Relaxed structures from a DFT study of interstitial Cu at the perfect 60° dislocation in Si (Fd-3m)

They can include metastable forms and reference structures, such as a clean host or a free molecule. Learned potentials proposed many of the starting structures, and made any amorphous part.

The defect in the dipole's cell (CuSi576, charge -1), relaxed in r2SCAN:
577
Lattice="18.2425 -18.9558 -1.0481 21.6862 18.9558 0.6063 0 0 15.3992" pbc="T T T"
Si 23.828 -0.401 -0.187
Si 25.971 0.446 -0.184
Si 17.619 -2.761 -0.062
Si 19.84 -16.196 0.007
Si 22.116 -15.392 0.02
Si 22.257 -5.924 0.05
Si 15.469 -3.598 0.005
Si 22.096 -3.559 -0.032
Si 24.303 -2.738 -0.007
Si 15.51 -15.434 0.063
Si 15.655 -13.084 0.133
Si 22.283 -13.028 0.07
Si 24.552 -12.266 0.111
Si 17.858 -12.247 0.086
Si 17.896 -9.889 0.105
Si 24.595 -9.874 0.109
Si 20.105 -9.082 0.081
Si 13.495 -6.835 0.144
Si 20.046 -6.72 0.05
Si 26.838 -6.655 0.125
Si 15.637 -5.951 0.085
Si 11.286 -3.18 0.142
Si 13.543 -9.153 0.173
Si 26.848 -9.078 0.168
Si 29.088 -5.773 0.193
Si 29.096 -3.322 0.154
Si 11.344 -9.886 0.34
Si 10.88 -0.931 0.328
Si 31.536 -2.642 0.36
Si 9.12 -6.143 0.48
Si 38.801 -0.428 0.511
Si 32.263 -0.343 0.463
Si 34.53 0.396 0.515
Si 6.903 -6.782 0.602
Si 9.13 -3.856 0.587
Si 34.979 2.727 0.728
Si 4.967 -2.74 0.754
Si 30.814 3.835 0.895
Si 33.039 6.763 0.878
Si 5.419 -0.405 0.966
Si 7.694 0.314 1.035
Si 1.14 0.423 0.971
Si 30.822 6.124 0.998
Si 8.397 2.621 1.132
Si 28.596 9.866 1.138
Si 29.075 0.883 1.165
Si 28.661 3.139 1.32
Si 10.836 3.289 1.341
Si 10.839 5.742 1.296
Si 26.446 6.808 1.327
Si 13.083 9.056 1.317
Si 26.397 9.13 1.302
Si 24.286 13.073 1.347
Si 17.674 5.91 1.433
Si 24.3 5.936 1.391
Si 13.089 6.631 1.36
Si 19.886 6.709 1.43
Si 19.83 9.071 1.4
Si 15.336 9.856 1.376
Si 22.041 9.879 1.375
Si 15.384 12.247 1.377
Si 22.081 12.239 1.394
Si 17.651 13.016 1.414
Si 24.433 15.426 1.416
Si 15.619 2.724 1.495
Si 22.313 2.748 1.538
Si 17.828 3.546 1.514
Si 24.464 3.582 1.47
Si 17.823 15.381 1.467
Si 20.098 16.191 1.476
Si 13.968 -0.459 1.673
Si 20.539 -0.412 1.724
Si 16.108 0.387 1.662
Si 22.719 0.407 1.732
Si 27.195 -0.303 1.755
Si 18.776 -15.393 1.943
Si 18.749 -3.567 1.88
Si 25.541 -3.502 1.945
Si 14.366 -2.809 1.925
Si 20.933 -2.76 1.87
Si 16.547 -16.241 1.967
Si 18.945 -13.035 2
Si 21.179 -12.231 1.996
Si 21.225 -9.865 2.005
Si 16.799 -9.098 2.035
Si 23.46 -9.077 2.023
Si 16.735 -6.745 2.011
Si 23.418 -6.698 1.986
Si 18.919 -5.927 1.967
Si 25.652 -5.885 2.025
Si 12.353 -3.908 2.046
Si 27.782 -2.618 2.009
Si 14.591 -12.267 2.066
Si 14.616 -9.929 2.094
Si 27.973 -9.924 2.112
Si 30.226 -6.629 2.143
Si 12.43 -6.19 2.121
Si 32.509 -5.89 2.248
Si 10.238 -9.166 2.304
Si 32.636 -3.507 2.292
Si 34.975 -2.765 2.349
Si 31.2 0.701 2.278
Si 10.223 -6.864 2.365
Si 35.519 -0.443 2.436
Si 8.109 -2.949 2.547
Si 37.778 0.382 2.454
Si 5.853 -5.959 2.551
Si 5.919 -3.63 2.647
Si 33.982 3.605 2.669
Si 10.834 -0.898 2.774
Si 31.775 2.93 2.76
Si 34.071 5.937 2.773
Si 2.181 -0.393 2.897
Si 4.465 0.414 2.936
Si 8.555 -0.665 2.956
Si 4.958 2.748 2.993
Si 29.726 6.824 2.974
Si 29.698 9.129 3.034
Si 7.299 3.47 3.059
Si 7.423 5.859 3.092
Si 27.561 6.038 3.233
Si 9.707 6.599 3.198
Si 11.958 9.897 3.223
Si 25.306 9.934 3.221
Si 12.145 2.624 3.321
Si 14.282 5.874 3.306
Si 16.517 6.688 3.345
Si 23.192 6.728 3.315
Si 16.476 9.067 3.311
Si 23.132 9.084 3.292
Si 18.713 9.857 3.326
Si 18.76 12.224 3.336
Si 25.332 12.264 3.256
Si 20.998 13.03 3.33
Si 25.567 2.796 3.412
Si 14.392 3.492 3.384
Si 21.177 3.559 3.444
Si 27.661 3.709 3.356
Si 21.007 5.917 3.361
Si 21.17 15.39 3.39
Si 23.41 16.228 3.371
Si 12.681 0.304 3.5
Si 18.993 2.748 3.46
Si 17.218 -0.423 3.628
Si 19.383 0.401 3.621
Si 23.929 -0.391 3.679
Si 26.097 0.488 3.681
Si 22.105 -3.553 3.815
Si 17.627 -2.766 3.795
Si 24.321 -2.74 3.838
Si 19.838 -16.194 3.858
Si 15.492 -15.436 3.9
Si 22.112 -15.386 3.869
Si 22.282 -13.023 3.919
Si 17.855 -12.25 3.934
Si 20.105 -9.081 3.929
Si 20.048 -6.718 3.896
Si 15.636 -5.957 3.941
Si 22.261 -5.92 3.897
Si 15.48 -3.602 3.85
Si 11.208 -2.999 3.855
Si 15.647 -13.081 3.971
Si 24.55 -12.261 3.958
Si 17.894 -9.89 3.953
Si 24.596 -9.871 3.956
Si 26.848 -9.075 4.017
Si 13.508 -6.874 4.048
Si 26.838 -6.652 3.972
Si 29.086 -5.767 4.036
Si 29.084 -3.318 3.988
Si 13.547 -9.186 4.052
Si 11.341 -9.909 4.196
Si 31.505 -2.647 4.197
Si 32.085 -0.318 4.218
Si 9.128 -6.096 4.318
Si 34.424 0.401 4.324
Si 6.913 -6.755 4.444
Si 9.122 -3.796 4.411
Si 38.809 -0.435 4.366
Si 4.993 -2.742 4.622
Si 34.951 2.725 4.56
Si 33.028 6.737 4.735
Si 1.127 0.427 4.816
Si 30.82 3.778 4.767
Si 5.521 -0.417 4.858
Si 30.813 6.078 4.86
Si 7.866 0.293 4.973
Si 8.43 2.628 4.993
Si 28.599 9.891 4.982
Si 26.432 6.852 5.123
Si 26.393 9.165 5.122
Si 10.852 3.297 5.199
Si 10.846 5.747 5.151
Si 24.3 5.945 5.235
Si 13.094 6.633 5.212
Si 13.084 9.057 5.168
Si 15.337 9.855 5.228
Si 22.042 9.88 5.226
Si 15.383 12.245 5.228
Si 22.083 12.241 5.247
Si 24.293 13.067 5.208
Si 15.609 2.725 5.342
Si 28.732 2.976 5.315
Si 24.453 3.59 5.323
Si 17.671 5.908 5.285
Si 19.885 6.706 5.283
Si 19.83 9.071 5.253
Si 17.652 13.011 5.264
Si 17.82 15.374 5.315
Si 24.449 15.424 5.281
Si 20.096 16.186 5.324
Si 22.305 2.754 5.381
Si 17.825 3.541 5.365
Si 13.836 -0.503 5.495
Si 16.004 0.376 5.496
Si 22.714 0.411 5.545
Si 20.549 -0.413 5.555
Si 18.754 -3.571 5.732
Si 20.937 -2.76 5.717
Si 27.256 -0.32 5.676
Si 16.531 -16.238 5.811
Si 18.768 -15.397 5.793
Si 21.176 -12.234 5.847
Si 23.415 -6.702 5.836
Si 18.927 -5.928 5.817
Si 12.281 -3.739 5.809
Si 25.538 -3.508 5.795
Si 14.368 -2.812 5.762
Si 18.94 -13.039 5.851
Si 14.609 -12.281 5.922
Si 21.222 -9.868 5.856
Si 16.805 -9.096 5.886
Si 23.458 -9.081 5.873
Si 16.743 -6.742 5.861
Si 12.382 -6.065 5.937
Si 25.649 -5.891 5.876
Si 27.783 -2.641 5.86
Si 14.634 -9.954 5.954
Si 27.974 -9.918 5.962
Si 30.224 -6.618 5.989
Si 10.241 -9.147 6.144
Si 32.508 -5.876 6.094
Si 32.635 -3.489 6.13
Si 10.215 -6.843 6.204
Si 34.974 -2.761 6.194
Si 35.475 -0.43 6.249
Si 31.388 0.647 6.229
Si 37.756 0.384 6.287
Si 5.871 -5.954 6.407
Si 8.171 -2.949 6.422
Si 29.108 0.876 6.4
Si 5.964 -3.622 6.512
Si 34.025 3.613 6.532
Si 31.835 2.93 6.63
Si 34.088 5.941 6.628
Si 2.162 -0.389 6.727
Si 4.425 0.427 6.746
Si 4.957 2.754 6.835
Si 29.716 6.846 6.813
Si 8.756 -0.723 6.914
Si 7.299 3.485 6.899
Si 7.422 5.87 6.938
Si 29.702 9.147 6.874
Si 9.708 6.606 7.046
Si 27.585 3.889 7.121
Si 27.51 6.172 7.052
Si 23.138 9.087 7.143
Si 11.958 9.904 7.073
Si 25.323 9.912 7.082
Si 25.35 12.251 7.113
Si 12.148 2.593 7.18
Si 25.568 2.798 7.249
Si 14.389 3.482 7.237
Si 14.279 5.867 7.159
Si 21.015 5.916 7.212
Si 16.512 6.686 7.197
Si 23.199 6.733 7.165
Si 16.472 9.066 7.163
Si 18.709 9.855 7.177
Si 18.755 12.222 7.188
Si 20.991 13.028 7.181
Si 21.157 15.388 7.241
Si 23.393 16.232 7.214
Si 18.996 2.748 7.31
Si 21.181 3.556 7.296
Si 17.216 -0.419 7.444
Si 12.745 0.277 7.425
Si 23.823 -0.4 7.513
Si 19.393 0.4 7.45
Si 25.961 0.448 7.496
Si 17.619 -2.761 7.637
Si 19.839 -16.196 7.707
Si 22.116 -15.393 7.72
Si 20.047 -6.72 7.749
Si 22.258 -5.923 7.748
Si 15.469 -3.598 7.704
Si 22.099 -3.559 7.664
Si 24.306 -2.737 7.679
Si 15.51 -15.435 7.766
Si 15.655 -13.085 7.833
Si 22.284 -13.027 7.77
Si 24.553 -12.264 7.811
Si 17.857 -12.247 7.787
Si 17.896 -9.889 7.804
Si 24.597 -9.872 7.808
Si 20.105 -9.082 7.78
Si 13.495 -6.835 7.843
Si 26.84 -6.65 7.822
Si 15.637 -5.95 7.784
Si 29.091 -3.308 7.84
Si 11.286 -3.179 7.842
Si 13.544 -9.153 7.872
Si 26.849 -9.074 7.868
Si 29.088 -5.76 7.888
Si 11.344 -9.885 8.039
Si 31.525 -2.631 8.049
Si 10.881 -0.93 8.028
Si 32.25 -0.333 8.15
Si 9.12 -6.142 8.18
Si 38.8 -0.428 8.212
Si 34.522 0.394 8.217
Si 6.904 -6.781 8.303
Si 9.13 -3.855 8.287
Si 34.979 2.726 8.425
Si 4.968 -2.74 8.455
Si 30.814 3.836 8.589
Si 33.038 6.764 8.576
Si 5.42 -0.405 8.667
Si 7.695 0.315 8.735
Si 1.14 0.422 8.672
Si 30.822 6.123 8.697
Si 29.056 0.911 8.848
Si 8.397 2.622 8.832
Si 28.596 9.867 8.838
Si 28.656 3.161 9.023
Si 10.837 3.29 9.041
Si 10.84 5.744 8.996
Si 26.441 6.818 9.029
Si 13.082 9.06 9.018
Si 26.395 9.138 9.004
Si 24.287 13.072 9.047
Si 17.674 5.911 9.132
Si 24.297 5.94 9.091
Si 13.09 6.634 9.06
Si 19.886 6.709 9.129
Si 19.83 9.072 9.1
Si 15.335 9.863 9.079
Si 22.041 9.879 9.075
Si 22.081 12.239 9.095
Si 15.378 12.257 9.079
Si 17.649 13.018 9.116
Si 24.434 15.425 9.117
Si 15.62 2.724 9.194
Si 22.31 2.75 9.238
Si 17.828 3.546 9.213
Si 24.46 3.587 9.166
Si 17.812 15.383 9.17
Si 20.092 16.189 9.18
Si 13.969 -0.459 9.372
Si 20.535 -0.412 9.424
Si 27.185 -0.286 9.442
Si 16.108 0.387 9.361
Si 22.711 0.408 9.427
Si 18.779 -15.391 9.644
Si 18.748 -3.567 9.578
Si 25.53 -3.499 9.637
Si 14.367 -2.809 9.624
Si 20.932 -2.759 9.566
Si 16.553 -16.239 9.669
Si 18.947 -13.033 9.701
Si 21.181 -12.229 9.696
Si 21.226 -9.864 9.705
Si 16.799 -9.097 9.735
Si 23.461 -9.075 9.722
Si 16.735 -6.744 9.71
Si 23.419 -6.697 9.685
Si 18.919 -5.927 9.666
Si 25.652 -5.882 9.722
Si 12.354 -3.908 9.745
Si 27.763 -2.602 9.685
Si 14.592 -12.266 9.765
Si 14.616 -9.929 9.793
Si 27.972 -9.923 9.812
Si 30.221 -6.623 9.837
Si 12.43 -6.19 9.821
Si 10.238 -9.166 10.003
Si 32.499 -5.879 9.954
Si 32.614 -3.488 9.985
Si 31.182 0.704 9.968
Si 10.224 -6.864 10.065
Si 34.965 -2.754 10.057
Si 35.529 -0.439 10.131
Si 8.11 -2.948 10.247
Si 37.783 0.384 10.156
Si 5.853 -5.958 10.251
Si 5.92 -3.629 10.348
Si 33.986 3.605 10.367
Si 10.835 -0.898 10.474
Si 31.779 2.928 10.453
Si 34.071 5.937 10.471
Si 2.181 -0.393 10.598
Si 4.464 0.415 10.636
Si 8.556 -0.665 10.656
Si 4.958 2.748 10.693
Si 29.725 6.824 10.672
Si 29.698 9.129 10.734
Si 7.299 3.47 10.759
Si 7.423 5.86 10.792
Si 27.556 6.051 10.936
Si 9.707 6.599 10.897
Si 11.956 9.901 10.925
Si 25.305 9.937 10.924
Si 12.145 2.623 11.021
Si 27.651 3.724 11.048
Si 14.282 5.874 11.006
Si 16.516 6.689 11.045
Si 23.19 6.73 11.016
Si 16.475 9.068 11.01
Si 23.132 9.085 10.993
Si 18.713 9.857 11.026
Si 18.759 12.224 11.037
Si 25.332 12.266 10.958
Si 20.996 13.03 11.031
Si 25.561 2.804 11.109
Si 14.392 3.492 11.083
Si 21.175 3.559 11.144
Si 21.006 5.917 11.061
Si 21.168 15.389 11.091
Si 23.408 16.228 11.071
Si 12.682 0.303 11.199
Si 18.992 2.748 11.16
Si 17.217 -0.424 11.329
Si 19.382 0.401 11.321
Si 23.917 -0.389 11.378
Si 26.082 0.492 11.361
Si 15.48 -3.603 11.55
Si 22.098 -3.554 11.513
Si 17.627 -2.767 11.494
Si 24.31 -2.737 11.529
Si 19.842 -16.193 11.558
Si 15.507 -15.42 11.6
Si 22.114 -15.384 11.57
Si 22.283 -13.022 11.619
Si 17.861 -12.243 11.634
Si 20.107 -9.079 11.628
Si 20.049 -6.716 11.596
Si 15.636 -5.958 11.64
Si 22.261 -5.919 11.596
Si 11.209 -2.999 11.555
Si 15.655 -13.071 11.671
Si 24.551 -12.26 11.658
Si 17.897 -9.885 11.653
Si 24.595 -9.871 11.656
Si 26.848 -9.076 11.716
Si 13.508 -6.875 11.747
Si 26.834 -6.651 11.672
Si 29.088 -5.783 11.745
Si 29.029 -3.314 11.673
Si 13.546 -9.187 11.752
Si 11.34 -9.911 11.895
Si 31.532 -2.618 11.933
Si 32.125 -0.283 11.906
Si 9.129 -6.097 12.018
Si 34.468 0.431 12.024
Si 6.913 -6.755 12.144
Si 9.122 -3.797 12.111
Si 38.813 -0.437 12.066
Si 4.992 -2.741 12.321
Si 34.973 2.745 12.259
Si 33.028 6.734 12.434
Si 1.127 0.43 12.516
Si 30.826 3.774 12.46
Si 5.52 -0.416 12.558
Si 30.811 6.076 12.56
Si 7.865 0.293 12.673
Si 8.43 2.628 12.692
Si 28.599 9.891 12.682
Cu 29.705 -1.144 12.825
Si 26.43 6.855 12.828
Si 26.392 9.168 12.826
Si 10.851 3.296 12.899
Si 10.845 5.746 12.85
Si 24.299 5.945 12.936
Si 13.093 6.633 12.911
Si 13.084 9.056 12.867
Si 15.335 9.855 12.926
Si 22.041 9.879 12.926
Si 15.381 12.246 12.926
Si 22.083 12.24 12.947
Si 24.292 13.068 12.909
Si 15.609 2.724 13.042
Si 28.736 2.973 12.99
Si 24.45 3.59 13.024
Si 17.671 5.906 12.984
Si 19.884 6.706 12.983
Si 19.83 9.07 12.952
Si 17.649 13.011 12.964
Si 17.817 15.373 13.014
Si 24.449 15.424 12.981
Si 20.092 16.187 13.023
Si 22.302 2.756 13.082
Si 17.824 3.539 13.064
Si 13.836 -0.504 13.195
Si 16.004 0.375 13.196
Si 22.712 0.413 13.248
Si 20.548 -0.413 13.257
Si 18.754 -3.57 13.432
Si 20.936 -2.759 13.419
Si 27.23 -0.328 13.357
Si 16.537 -16.236 13.51
Si 18.771 -15.395 13.492
Si 21.177 -12.233 13.547
Si 23.411 -6.704 13.536
Si 18.927 -5.928 13.517
Si 12.281 -3.74 13.509
Si 25.499 -3.519 13.495
Si 14.369 -2.813 13.462
Si 18.942 -13.037 13.55
Si 14.611 -12.279 13.621
Si 21.222 -9.867 13.555
Si 16.805 -9.095 13.586
Si 23.458 -9.082 13.573
Si 16.744 -6.741 13.561
Si 12.381 -6.066 13.637
Si 25.646 -5.898 13.578
Si 27.751 -2.668 13.585
Si 14.634 -9.952 13.654
Si 27.974 -9.918 13.661
Si 30.229 -6.623 13.697
Si 10.241 -9.149 13.843
Si 32.512 -5.879 13.795
Si 32.653 -3.494 13.849
Si 10.215 -6.845 13.904
Si 34.984 -2.757 13.894
Si 35.489 -0.428 13.95
Si 31.425 0.645 13.938
Si 37.762 0.387 13.984
Si 5.87 -5.954 14.106
Si 8.17 -2.948 14.121
Si 29.109 0.884 14.111
Si 5.963 -3.621 14.211
Si 34.033 3.615 14.232
Si 31.836 2.944 14.332
Si 34.088 5.943 14.328
Si 2.161 -0.388 14.426
Si 4.424 0.429 14.445
Si 4.958 2.755 14.534
Si 29.718 6.843 14.512
Si 8.756 -0.723 14.614
Si 7.299 3.486 14.599
Si 7.422 5.871 14.637
Si 29.701 9.146 14.574
Si 27.515 6.158 14.748
Si 9.708 6.606 14.746
Si 27.593 3.87 14.815
Si 23.137 9.086 14.844
Si 11.959 9.901 14.772
Si 25.322 9.913 14.783
Si 25.35 12.252 14.813
Si 12.147 2.592 14.88
Si 25.568 2.794 14.946
Si 14.388 3.481 14.937
Si 14.278 5.866 14.858
Si 21.014 5.915 14.912
Si 16.512 6.684 14.895
Si 23.199 6.732 14.867
Si 16.473 9.063 14.859
Si 18.709 9.854 14.875
Si 18.756 12.22 14.886
Si 20.991 13.027 14.88
Si 21.159 15.387 14.936
Si 23.392 16.234 14.912
Si 18.995 2.748 15.01
Si 21.18 3.555 14.998
Si 17.216 -0.419 15.145
Si 12.744 0.276 15.124
Si 19.393 0.4 15.152
